Relaxed structures from a DFT study of interstitial O at the (10-12) twin boundary in WC-type TaN

They can include metastable forms and reference structures, such as a clean host or a free molecule. Learned potentials proposed many of the starting structures, and made any amorphous part.

A periodic cell (N64OTa64), relaxed in r2SCAN:
129
Lattice="11.746 0 0 -5.873 10.1724 0 0 0 11.539" pbc="T T T"
O 0.001 1.695 0.007
Ta 4.433 2.542 0.007
Ta 7.315 2.542 0.007
Ta 1.608 2.623 0.007
Ta 10.14 2.623 0.007
Ta -2.949 5.11 0.007
Ta 0.001 5.094 0.007
Ta 2.95 5.11 0.007
Ta 5.874 5.086 0.007
Ta -4.39 7.606 0.007
Ta -1.463 7.632 0.007
Ta 1.465 7.632 0.007
Ta 4.391 7.606 0.007
Ta 5.874 10.012 0.007
Ta -2.929 10.169 0.007
Ta 0.001 10.167 0.007
Ta 2.931 10.169 0.007
N 1.559 0.796 1.524
N 4.414 0.844 1.452
N 7.333 0.844 1.452
N 10.189 0.796 1.524
N 2.966 3.407 1.462
N 5.874 3.393 1.456
N 8.782 3.407 1.462
N 0.001 3.494 1.524
N -1.468 5.944 1.452
N 1.47 5.944 1.452
N 4.407 5.933 1.456
N 7.341 5.933 1.456
N 5.874 8.445 1.462
N -2.928 8.472 1.452
N 0.001 8.477 1.451
N 2.93 8.472 1.452
Ta -1.469 2.544 2.892
Ta 1.471 2.544 2.892
Ta 4.411 2.544 2.898
Ta 7.336 2.544 2.898
Ta -2.939 5.091 2.898
Ta 0.001 5.1 2.905
Ta 2.941 5.091 2.898
Ta 5.874 5.086 2.897
Ta -4.402 7.624 2.898
Ta -1.466 7.63 2.895
Ta 1.468 7.63 2.895
Ta 4.403 7.624 2.898
Ta -5.872 10.171 2.892
Ta -2.923 10.165 2.905
Ta 0.001 10.171 2.894
Ta 2.925 10.165 2.905
N 1.47 0.848 4.336
N 10.278 0.848 4.336
N 4.41 0.851 4.34
N 7.338 0.851 4.34
N 0.001 3.392 4.336
N 2.938 3.391 4.335
N 5.874 3.392 4.337
N 8.81 3.391 4.335
N -1.472 5.936 4.34
N 1.474 5.936 4.34
N 4.407 5.933 4.337
N 7.341 5.934 4.337
N -2.936 8.472 4.34
N 0.001 8.477 4.337
N 2.938 8.472 4.34
N 5.874 8.476 4.335
Ta 0.001 0 5.777
Ta 2.938 0 5.777
Ta 5.874 0.001 5.777
Ta 8.809 0 5.777
Ta -1.468 2.543 5.777
Ta 1.469 2.543 5.777
Ta 4.406 2.543 5.777
Ta 7.342 2.543 5.777
Ta -2.936 5.086 5.777
Ta 0.001 5.087 5.777
Ta 2.938 5.086 5.777
Ta 5.874 5.086 5.777
Ta -4.404 7.629 5.777
Ta -1.468 7.629 5.777
Ta 1.47 7.629 5.777
Ta 4.406 7.629 5.777
N 1.47 0.848 7.217
N 10.278 0.848 7.217
N 4.41 0.851 7.214
N 7.338 0.851 7.214
N 0.001 3.392 7.217
N 2.938 3.391 7.218
N 5.874 3.392 7.217
N 8.81 3.391 7.218
N -1.472 5.936 7.214
N 1.474 5.936 7.214
N 4.407 5.934 7.217
N 7.341 5.933 7.217
N -2.936 8.472 7.214
N 0.001 8.477 7.216
N 2.938 8.472 7.214
N 5.874 8.476 7.218
Ta 0.001 5.1 8.649
Ta -2.923 10.165 8.649
Ta 2.925 10.165 8.649
Ta -1.469 2.544 8.662
Ta 1.471 2.544 8.662
Ta 4.411 2.544 8.655
Ta 7.336 2.544 8.655
Ta -2.939 5.091 8.655
Ta 2.941 5.091 8.655
Ta 5.874 5.086 8.657
Ta -4.402 7.624 8.655
Ta -1.466 7.63 8.659
Ta 1.468 7.63 8.659
Ta 4.404 7.624 8.655
Ta -5.872 10.171 8.662
Ta 0.001 10.171 8.659
N 1.559 0.796 10.029
N 10.189 0.796 10.029
N 0.001 3.494 10.029
N 4.414 0.844 10.102
N 7.333 0.844 10.102
N 2.966 3.407 10.092
N 5.874 3.393 10.097
N 8.782 3.407 10.092
N -1.468 5.944 10.102
N 1.47 5.944 10.102
N 4.407 5.933 10.097
N 7.341 5.933 10.097
N 5.874 8.444 10.092
N -2.928 8.472 10.102
N 0.001 8.477 10.103
N 2.93 8.472 10.102

A periodic cell (N88OTa88), relaxed in r2SCAN with the first 24 atoms held:
177
Lattice="5.873 5.8473 0 -5.873 5.8473 0 0 0 28.5803" pbc="T T T"
N 0 0.458 0.198
Ta -4.405 4.554 0.207
Ta -1.468 4.554 0.207
Ta 1.468 4.554 0.207
Ta 4.405 4.554 0.207
N -2.937 6.305 0.198
N 0 6.305 0.198
N 2.937 6.305 0.198
N -2.936 3.952 1.612
N 0 3.952 1.612
N 2.936 3.952 1.612
N 0 9.799 1.612
Ta 0 1.854 1.79
Ta -2.937 7.701 1.79
Ta 0 7.701 1.79
Ta 2.937 7.701 1.79
N -4.405 5.144 26.833
N -1.468 5.144 26.833
N 1.468 5.143 26.833
N 4.405 5.144 26.833
Ta -4.405 7.285 27.566
Ta -1.468 7.285 27.566
Ta 1.468 7.285 27.566
Ta 4.405 7.285 27.566
N -4.405 6.337 2.819
N -1.469 6.337 2.818
N 1.468 6.337 2.818
N 4.405 6.337 2.819
Ta -1.468 4.137 3.144
Ta 1.468 4.137 3.144
Ta -1.468 9.984 3.144
Ta 1.468 9.984 3.144
N 0 2.695 4.002
N -2.937 8.543 4.002
N 0 8.543 4.002
N 2.936 8.543 4.002
Ta 0 0.529 4.379
Ta -2.937 6.377 4.378
Ta 0 6.377 4.378
Ta 2.937 6.377 4.378
N -4.405 4.921 5.236
N -1.469 4.921 5.235
N 1.468 4.921 5.235
N 4.404 4.921 5.236
Ta -1.469 2.741 5.651
Ta 1.469 2.741 5.651
Ta -1.468 8.588 5.652
Ta 1.468 8.588 5.652
N 0 1.287 6.489
N -2.936 7.135 6.49
N 0 7.137 6.49
N 2.936 7.135 6.49
Ta -2.937 4.955 6.901
Ta -0.001 4.958 6.897
Ta 2.937 4.955 6.901
Ta 0 10.802 6.903
N -1.472 3.508 7.743
N 1.471 3.508 7.743
N -1.468 9.354 7.75
N 1.467 9.354 7.75
Ta -4.404 7.17 8.154
Ta -1.469 7.172 8.155
Ta 1.469 7.172 8.155
Ta 4.403 7.17 8.154
N -2.939 5.719 8.995
N 0 5.726 8.992
N 2.938 5.719 8.995
N 0 11.565 8.996
Ta -2.937 3.532 9.422
Ta 0 3.539 9.4
Ta 2.936 3.532 9.422
Ta -0.001 9.383 9.423
N -1.459 2.1 10.238
N 1.459 2.1 10.238
N -1.47 7.94 10.253
N 1.47 7.94 10.253
Ta -4.405 5.744 10.656
Ta -1.472 5.746 10.653
Ta 1.47 5.747 10.653
Ta 4.404 5.744 10.656
N -0.001 4.331 11.477
N 0 10.16 11.539
N -2.933 4.308 11.553
N 2.932 4.308 11.553
Ta -0.001 2.147 11.892
Ta -0.001 7.971 11.944
Ta -2.925 7.97 11.953
Ta 2.924 7.97 11.953
N -1.447 6.531 12.559
N 1.446 6.531 12.559
N -4.412 6.576 12.55
N 4.411 6.576 12.55
Ta -4.416 4.418 13.283
Ta -1.494 4.404 13.264
Ta 1.493 4.404 13.264
Ta 4.415 4.418 13.283
N -0.001 3.026 13.816
N -2.92 5.412 14.505
N 2.918 5.412 14.505
Ta -4.396 7.141 14.515
Ta 4.396 7.142 14.515
Ta -1.491 7.255 14.476
Ta 1.491 7.255 14.476
N -0.001 11.277 14.513
O 0 5.483 14.561
N -2.939 7.752 15.913
N 0 7.75 15.897
N 2.939 7.752 15.913
N 0 1.83 15.992
Ta -2.962 4.012 16.095
Ta 0 3.964 16.08
Ta 2.962 4.012 16.095
Ta 0 9.853 16.091
N -1.459 5.342 17.114
N 1.458 5.342 17.114
N -4.403 5.36 17.131
N 4.402 5.36 17.131
Ta -1.46 7.55 17.435
Ta 1.459 7.55 17.435
Ta -1.477 1.706 17.457
Ta 1.476 1.706 17.458
N -2.94 3.149 18.304
N 0 3.15 18.289
N 2.94 3.148 18.304
N 0 8.993 18.301
Ta -2.931 5.313 18.684
Ta 0 5.313 18.682
Ta 2.93 5.313 18.684
Ta 0 11.161 18.688
N -4.404 6.772 19.54
N -1.466 6.768 19.535
N 1.466 6.768 19.535
N 4.404 6.771 19.54
Ta -1.472 3.104 19.957
Ta 1.471 3.105 19.957
Ta -1.468 8.95 19.952
Ta 1.467 8.95 19.952
N -2.937 4.555 20.791
N 0 4.555 20.791
N 2.936 4.555 20.792
N 0 10.402 20.792
Ta 0 0.89 21.205
Ta -2.936 6.736 21.204
Ta 0 6.735 21.203
Ta 2.935 6.736 21.204
N -1.468 2.337 22.049
N 1.468 2.337 22.049
N -1.468 8.185 22.048
N 1.468 8.185 22.048
Ta -4.405 4.521 22.457
Ta -1.468 4.521 22.458
Ta 1.468 4.521 22.458
Ta 4.405 4.521 22.457
N 0 0.124 23.296
N -2.937 5.971 23.296
N 0 5.971 23.296
N 2.936 5.971 23.296
Ta 0 2.312 23.721
Ta -2.936 8.159 23.72
Ta 0 8.159 23.72
Ta 2.936 8.159 23.72
N -1.469 3.751 24.549
N 1.468 3.751 24.549
N -1.468 9.598 24.549
N 1.468 9.598 24.549
Ta -4.405 5.946 24.955
Ta -1.468 5.946 24.955
Ta 1.468 5.946 24.956
Ta 4.405 5.946 24.955
N 0 1.536 25.833
N -2.937 7.383 25.833
N 0 7.383 25.833
N 2.936 7.383 25.833
Ta 0 9.554 26.25
Ta -2.937 3.707 26.25
Ta 0 3.707 26.25
Ta 2.937 3.707 26.25

A periodic cell (N88OTa88), relaxed in r2SCAN with the first 24 atoms held:
177
Lattice="5.873 5.8473 0 -5.873 5.8473 0 0 0 28.5803" pbc="T T T"
N 0 0.458 0.198
Ta -4.405 4.554 0.207
Ta -1.468 4.554 0.207
Ta 1.468 4.554 0.207
Ta 4.405 4.554 0.207
N -2.937 6.305 0.198
N 0 6.305 0.198
N 2.937 6.305 0.198
N -2.936 3.952 1.612
N 0 3.952 1.612
N 2.936 3.952 1.612
N 0 9.799 1.612
Ta 0 1.854 1.79
Ta -2.937 7.701 1.79
Ta 0 7.701 1.79
Ta 2.937 7.701 1.79
N -4.405 5.144 26.833
N -1.468 5.144 26.833
N 1.468 5.143 26.833
N 4.405 5.144 26.833
Ta -4.405 7.285 27.566
Ta -1.468 7.285 27.566
Ta 1.468 7.285 27.566
Ta 4.405 7.285 27.566
N -4.405 6.334 2.817
N -1.469 6.334 2.816
N 1.468 6.334 2.816
N 4.405 6.334 2.817
Ta -1.468 4.134 3.142
Ta 1.468 4.134 3.142
Ta -1.468 9.981 3.143
Ta 1.468 9.981 3.143
N 0 2.691 3.998
N -2.936 8.538 3.998
N 0 8.539 3.999
N 2.936 8.538 3.998
Ta 0 0.525 4.376
Ta -2.936 6.372 4.375
Ta 0 6.373 4.375
Ta 2.937 6.372 4.375
N -4.405 4.915 5.233
N -1.469 4.916 5.232
N 1.468 4.916 5.232
N 4.404 4.915 5.233
Ta -1.469 2.735 5.647
Ta 1.469 2.735 5.647
Ta -1.468 8.582 5.649
Ta 1.468 8.582 5.649
N 0 1.281 6.484
N -2.936 7.129 6.485
N 0 7.13 6.486
N 2.935 7.129 6.486
Ta -2.937 4.948 6.897
Ta 2.936 4.948 6.897
Ta 0 4.952 6.893
Ta 0 10.795 6.899
N -1.473 3.5 7.736
N 1.471 3.5 7.736
N -1.468 9.347 7.745
N 1.467 9.347 7.745
Ta -4.403 7.162 8.148
Ta 4.402 7.162 8.148
Ta -1.468 7.163 8.152
Ta 1.467 7.163 8.152
N -2.937 5.71 8.99
N 0 5.716 8.99
N 2.937 5.71 8.99
N 0 11.556 8.989
Ta -2.939 3.523 9.416
Ta 0 3.529 9.39
Ta 2.938 3.523 9.416
Ta -0.001 9.374 9.42
N -1.472 2.091 10.222
N 1.471 2.091 10.222
N -1.464 7.932 10.247
N 1.463 7.932 10.247
Ta -4.401 5.732 10.647
Ta 4.4 5.732 10.647
Ta -1.471 5.733 10.652
Ta 1.47 5.734 10.652
N -0.001 4.303 11.484
N 0 10.159 11.544
N -2.937 4.298 11.553
N 2.936 4.298 11.553
Ta -0.001 2.114 11.839
Ta -2.907 7.965 11.947
Ta 2.906 7.965 11.947
Ta -0.001 7.978 11.955
N -1.443 6.527 12.536
N 1.442 6.527 12.536
N -4.397 6.565 12.538
N 4.396 6.565 12.538
Ta -4.409 4.43 13.293
Ta -1.445 4.378 13.278
Ta 1.443 4.378 13.278
Ta 4.407 4.43 13.292
N -0.001 2.858 13.786
Ta -4.376 7.238 14.441
Ta 4.375 7.236 14.442
N -2.909 5.381 14.483
N 2.908 5.381 14.483
Ta -1.475 7.135 14.493
Ta 1.474 7.135 14.493
N -0.001 11.317 14.498
N -0.001 5.422 14.55
N -2.944 7.747 15.899
N 2.942 7.747 15.899
N -0.001 7.761 15.897
O -0.001 1.873 16.018
Ta -2.95 4.003 16.086
Ta -0.001 4.034 16.107
Ta 2.949 4.003 16.086
Ta -0.001 9.866 16.081
N -4.406 5.374 17.126
N -1.458 5.359 17.12
N 1.458 5.359 17.12
N 4.405 5.374 17.126
Ta -1.466 7.565 17.438
Ta 1.464 7.565 17.438
Ta -1.487 1.706 17.481
Ta 1.486 1.706 17.481
N -2.937 3.146 18.306
N 0 3.15 18.308
N 2.936 3.145 18.306
N 0 9.004 18.3
Ta -2.933 5.319 18.684
Ta -0.001 5.323 18.69
Ta 2.932 5.319 18.684
Ta -0.001 11.166 18.689
N -4.4 6.777 19.543
N -1.466 6.776 19.538
N 1.466 6.776 19.538
N 4.399 6.777 19.543
Ta -1.471 3.11 19.963
Ta 1.47 3.11 19.962
Ta -1.468 8.956 19.955
Ta 1.467 8.956 19.955
N -2.937 4.561 20.794
N 0 4.56 20.796
N 2.936 4.561 20.794
N 0 10.408 20.795
Ta 0 0.893 21.209
Ta -2.934 6.741 21.207
Ta 0 6.742 21.206
Ta 2.934 6.741 21.207
N -1.468 8.19 22.05
N 1.468 8.19 22.05
N -1.469 2.341 22.053
N 1.468 2.341 22.053
Ta -4.405 4.525 22.459
Ta -1.468 4.525 22.461
Ta 1.468 4.525 22.461
Ta 4.404 4.525 22.459
N 0 0.127 23.297
N -2.937 5.974 23.297
N 0 5.975 23.298
N 2.936 5.974 23.297
Ta 0 2.314 23.723
Ta -2.936 8.162 23.722
Ta 0 8.162 23.722
Ta 2.936 8.162 23.722
N -1.469 3.753 24.551
N 1.468 3.753 24.551
N -1.468 9.601 24.55
N 1.468 9.601 24.55
Ta -4.405 5.948 24.957
Ta -1.468 5.948 24.957
Ta 1.468 5.948 24.957
Ta 4.405 5.948 24.957
N 0 1.537 25.834
N -2.937 7.385 25.834
N 0 7.385 25.834
N 2.936 7.384 25.834
Ta -2.937 3.708 26.251
Ta 0 3.708 26.251
Ta 2.937 3.708 26.251
Ta 0 9.555 26.251

A periodic cell (N88OTa88), relaxed in r2SCAN with the first 24 atoms held:
177
Lattice="5.873 5.8473 0 -5.873 5.8473 0 0 0 28.5803" pbc="T T T"
N 0 0.458 0.198
Ta -4.405 4.554 0.207
Ta -1.468 4.554 0.207
Ta 1.468 4.554 0.207
Ta 4.405 4.554 0.207
N -2.937 6.305 0.198
N 0 6.305 0.198
N 2.937 6.305 0.198
N -2.936 3.952 1.612
N 0 3.952 1.612
N 2.936 3.952 1.612
N 0 9.799 1.612
Ta 0 1.854 1.79
Ta -2.937 7.701 1.79
Ta 0 7.701 1.79
Ta 2.937 7.701 1.79
N -4.405 5.144 26.833
N -1.468 5.144 26.833
N 1.468 5.143 26.833
N 4.405 5.144 26.833
Ta -4.405 7.285 27.566
Ta -1.468 7.285 27.566
Ta 1.468 7.285 27.566
Ta 4.405 7.285 27.566
N -4.405 6.339 2.817
N -1.469 6.339 2.817
N 1.468 6.339 2.816
N 4.405 6.339 2.817
Ta -1.468 4.14 3.142
Ta 1.468 4.14 3.142
Ta -1.468 9.987 3.142
Ta 1.468 9.987 3.142
N 0 2.699 3.999
N -2.937 8.546 3.999
N 0 8.546 3.998
N 2.936 8.546 3.998
Ta 0 0.534 4.375
Ta -2.937 6.381 4.375
Ta 0 6.381 4.375
Ta 2.937 6.381 4.375
N -4.405 4.926 5.232
N -1.469 4.926 5.231
N 1.468 4.926 5.231
N 4.405 4.926 5.231
Ta -1.468 2.746 5.648
Ta 1.468 2.746 5.648
Ta -1.468 8.594 5.648
Ta 1.468 8.595 5.647
N 0 1.295 6.485
N -2.937 7.142 6.485
N -0.001 7.143 6.483
N 2.937 7.143 6.483
Ta -2.937 4.963 6.897
Ta -0.001 4.963 6.894
Ta 2.937 4.963 6.894
Ta 0 10.81 6.897
N -1.47 3.515 7.74
N 1.468 3.515 7.74
N -1.468 9.362 7.74
N 1.468 9.363 7.741
Ta -1.469 7.179 8.149
Ta 1.468 7.183 8.143
Ta 4.405 7.179 8.149
Ta -4.405 7.178 8.151
N -2.938 5.729 8.989
N -0.005 5.732 8.98
N 2.941 5.732 8.979
N 0 11.577 8.989
Ta -2.937 3.543 9.412
Ta -0.002 3.543 9.409
Ta 2.937 3.543 9.409
Ta 0 9.391 9.412
N -1.47 2.104 10.24
N 1.468 2.104 10.238
N -1.468 7.951 10.24
N 1.468 7.957 10.238
Ta -1.469 5.757 10.649
Ta 1.468 5.772 10.618
Ta 4.405 5.757 10.649
Ta -4.405 5.751 10.65
N -2.937 4.316 11.529
N 0.005 4.332 11.504
N 2.931 4.332 11.504
N -0.001 10.163 11.529
Ta -0.003 2.139 11.937
Ta -2.935 7.986 11.937
Ta -0.001 7.99 11.944
Ta 2.937 7.99 11.944
N 1.468 6.548 12.515
N -4.405 6.551 12.532
N -1.473 6.56 12.534
N 4.409 6.56 12.534
Ta 1.468 4.445 13.173
Ta -4.406 4.394 13.259
Ta -1.475 4.418 13.266
Ta 4.41 4.418 13.266
N -2.953 5.39 14.495
N -0.025 5.42 14.481
N 2.96 5.42 14.482
Ta -4.405 7.117 14.496
Ta -1.463 7.129 14.504
Ta 1.468 7.113 14.499
Ta 4.399 7.129 14.504
N 0.015 11.238 14.496
O 1.467 3.393 14.839
N -0.024 1.842 15.945
N -2.914 7.69 15.945
N 0.005 7.727 15.91
N 2.93 7.727 15.91
Ta -2.941 3.98 16.091
Ta -0.048 3.971 16.144
Ta 2.983 3.971 16.144
Ta 0.003 9.828 16.091
N -4.405 5.339 17.133
N -1.475 5.338 17.134
N 1.468 5.336 17.132
N 4.41 5.338 17.134
Ta 1.467 7.54 17.449
Ta -1.482 1.691 17.458
Ta 1.467 1.676 17.466
Ta -1.456 7.539 17.458
N -2.942 3.134 18.315
N -0.006 3.138 18.307
N 2.942 3.138 18.307
N 0.004 8.981 18.315
Ta -2.938 5.3 18.692
Ta -0.001 5.304 18.695
Ta 2.936 5.304 18.695
Ta -0.001 11.148 18.692
N -1.469 6.76 19.55
N 1.468 6.759 19.546
N 4.405 6.76 19.55
N -4.405 6.758 19.551
Ta -1.471 3.092 19.963
Ta 1.468 3.092 19.96
Ta -1.467 8.94 19.963
Ta 1.468 8.939 19.961
N -2.937 4.546 20.8
N 0 4.545 20.8
N 2.936 4.545 20.8
N 0 10.393 20.8
Ta -0.001 0.88 21.211
Ta -2.937 6.727 21.211
Ta 0 6.727 21.212
Ta 2.936 6.727 21.212
N -1.468 2.33 22.056
N 1.468 2.33 22.055
N -1.468 8.177 22.056
N 1.468 8.177 22.056
Ta -4.405 4.513 22.463
Ta -1.469 4.513 22.463
Ta 1.468 4.513 22.463
Ta 4.405 4.513 22.463
N 0 0.118 23.301
N -2.937 5.965 23.301
N 0 5.965 23.301
N 2.936 5.965 23.301
Ta 0 2.306 23.725
Ta -2.937 8.153 23.725
Ta 0 8.153 23.725
Ta 2.936 8.153 23.725
N -1.468 3.746 24.554
N 1.468 3.746 24.554
N -1.468 9.594 24.554
N 1.468 9.594 24.554
Ta -4.405 5.943 24.958
Ta -1.468 5.943 24.958
Ta 1.468 5.942 24.958
Ta 4.405 5.943 24.958
N 0 1.533 25.836
N -2.937 7.381 25.836
N 0 7.381 25.836
N 2.936 7.381 25.836
Ta -2.937 3.705 26.253
Ta 0 3.705 26.253
Ta 2.937 3.705 26.253
Ta 0 9.552 26.253

A periodic cell (N88OTa88), relaxed in r2SCAN with the first 24 atoms held:
177
Lattice="5.873 5.8473 0 -5.873 5.8473 0 0 0 28.5803" pbc="T T T"
N 0 0.458 0.198
Ta -4.405 4.554 0.207
Ta -1.468 4.554 0.207
Ta 1.468 4.554 0.207
Ta 4.405 4.554 0.207
N -2.937 6.305 0.198
N 0 6.305 0.198
N 2.937 6.305 0.198
N -2.936 3.952 1.612
N 0 3.952 1.612
N 2.936 3.952 1.612
N 0 9.799 1.612
Ta 0 1.854 1.79
Ta -2.937 7.701 1.79
Ta 0 7.701 1.79
Ta 2.937 7.701 1.79
N -4.405 5.144 26.833
N -1.468 5.144 26.833
N 1.468 5.143 26.833
N 4.405 5.144 26.833
Ta -4.405 7.285 27.566
Ta -1.468 7.285 27.566
Ta 1.468 7.285 27.566
Ta 4.405 7.285 27.566
N -4.405 6.335 2.817
N -1.469 6.335 2.817
N 1.468 6.335 2.817
N 4.405 6.335 2.817
Ta -1.468 4.135 3.143
Ta 1.468 4.135 3.143
Ta -1.468 9.982 3.143
Ta 1.468 9.982 3.143
N 0 2.692 3.999
N -2.937 8.54 3.999
N 0 8.54 3.999
N 2.936 8.54 3.999
Ta 0 0.526 4.376
Ta -2.937 6.374 4.376
Ta 0 6.375 4.375
Ta 2.937 6.374 4.376
N -4.405 4.917 5.234
N -1.469 4.918 5.232
N 1.468 4.918 5.232
N 4.404 4.917 5.233
Ta -1.469 2.737 5.648
Ta 1.469 2.737 5.648
Ta -1.468 8.584 5.65
Ta 1.468 8.584 5.65
N 0 1.283 6.486
N -2.937 7.131 6.486
N 0 7.133 6.487
N 2.936 7.131 6.486
Ta -2.938 4.95 6.898
Ta 0 4.954 6.893
Ta 2.937 4.95 6.898
Ta 0 10.797 6.899
N -1.472 3.503 7.738
N 1.471 3.503 7.738
N -1.469 9.349 7.746
N 1.468 9.349 7.746
Ta -4.404 7.164 8.149
Ta 4.403 7.164 8.149
Ta -1.469 7.166 8.152
Ta 1.468 7.166 8.152
N -2.939 5.713 8.991
N 0 5.721 8.989
N 2.938 5.713 8.991
N -0.001 11.558 8.99
Ta -2.939 3.527 9.418
Ta 0 3.535 9.392
Ta 2.938 3.527 9.418
Ta -0.001 9.375 9.417
N -1.461 2.09 10.231
N 1.46 2.09 10.231
N -1.472 7.932 10.249
N 1.471 7.932 10.249
Ta -1.474 5.739 10.649
Ta 1.473 5.739 10.649
Ta -4.406 5.738 10.652
Ta 4.405 5.738 10.652
N -2.942 4.303 11.543
N -0.001 4.32 11.481
N 2.941 4.303 11.543
N 0 10.145 11.523
Ta -0.001 2.135 11.848
Ta -0.001 7.96 11.947
Ta -2.928 7.968 11.96
Ta 2.926 7.967 11.959
N -1.461 6.527 12.542
N 1.46 6.527 12.542
N -4.422 6.572 12.556
N 4.421 6.572 12.555
Ta -1.49 4.418 13.274
Ta 1.488 4.418 13.274
Ta -1.437 10.238 13.26
Ta 1.437 10.237 13.26
O -0.001 2.997 13.713
N -2.938 5.386 14.499
N -0.001 5.419 14.528
N 2.937 5.385 14.498
Ta -4.357 7.035 14.548
Ta 4.356 7.038 14.547
Ta -1.457 7.153 14.495
Ta 1.457 7.152 14.495
N -0.001 11.235 14.519
N 0 1.881 15.927
N -2.933 7.73 15.915
N 0 7.742 15.915
N 2.932 7.729 15.915
Ta -2.952 3.984 16.098
Ta 0 4.017 16.118
Ta 2.952 3.984 16.097
Ta -0.001 9.836 16.1
N -4.405 5.367 17.119
N -1.467 5.352 17.128
N 1.466 5.353 17.128
N 4.404 5.366 17.119
Ta -1.465 7.553 17.449
Ta 1.464 7.553 17.449
Ta -1.469 1.714 17.458
Ta 1.468 1.714 17.458
N -2.94 3.151 18.304
N 0 3.157 18.306
N 2.939 3.151 18.304
N 0 9 18.304
Ta -2.936 5.319 18.684
Ta -0.001 5.319 18.692
Ta 2.935 5.319 18.684
Ta 0 11.169 18.683
N -4.406 6.776 19.542
N -1.469 6.774 19.542
N 1.469 6.774 19.542
N 4.405 6.775 19.542
Ta -1.471 3.108 19.959
Ta 1.47 3.108 19.959
Ta -1.467 8.956 19.955
Ta 1.467 8.955 19.955
N -2.937 4.559 20.794
N 0 4.559 20.797
N 2.937 4.559 20.794
N 0 10.407 20.794
Ta 0 0.892 21.206
Ta -2.936 6.74 21.206
Ta 0 6.74 21.207
Ta 2.936 6.74 21.206
N -1.468 2.34 22.052
N 1.468 2.341 22.052
N -1.468 8.189 22.051
N 1.468 8.189 22.05
Ta -4.405 4.524 22.459
Ta -1.469 4.524 22.46
Ta 1.468 4.524 22.46
Ta 4.405 4.524 22.459
N 0 0.126 23.298
N -2.937 5.974 23.298
N 0 5.974 23.298
N 2.936 5.974 23.298
Ta 0 2.314 23.722
Ta -2.936 8.161 23.722
Ta 0 8.161 23.722
Ta 2.936 8.161 23.722
N -1.469 3.752 24.551
N 1.468 3.753 24.551
N -1.468 9.6 24.55
N 1.468 9.6 24.55
Ta -4.405 5.948 24.956
Ta -1.468 5.948 24.957
Ta 1.468 5.948 24.957
Ta 4.405 5.948 24.956
N 0 1.537 25.834
N -2.937 7.384 25.834
N 0 7.384 25.834
N 2.936 7.384 25.834
Ta -2.937 3.707 26.251
Ta 0 3.707 26.251
Ta 2.937 3.707 26.251
Ta 0 9.555 26.251
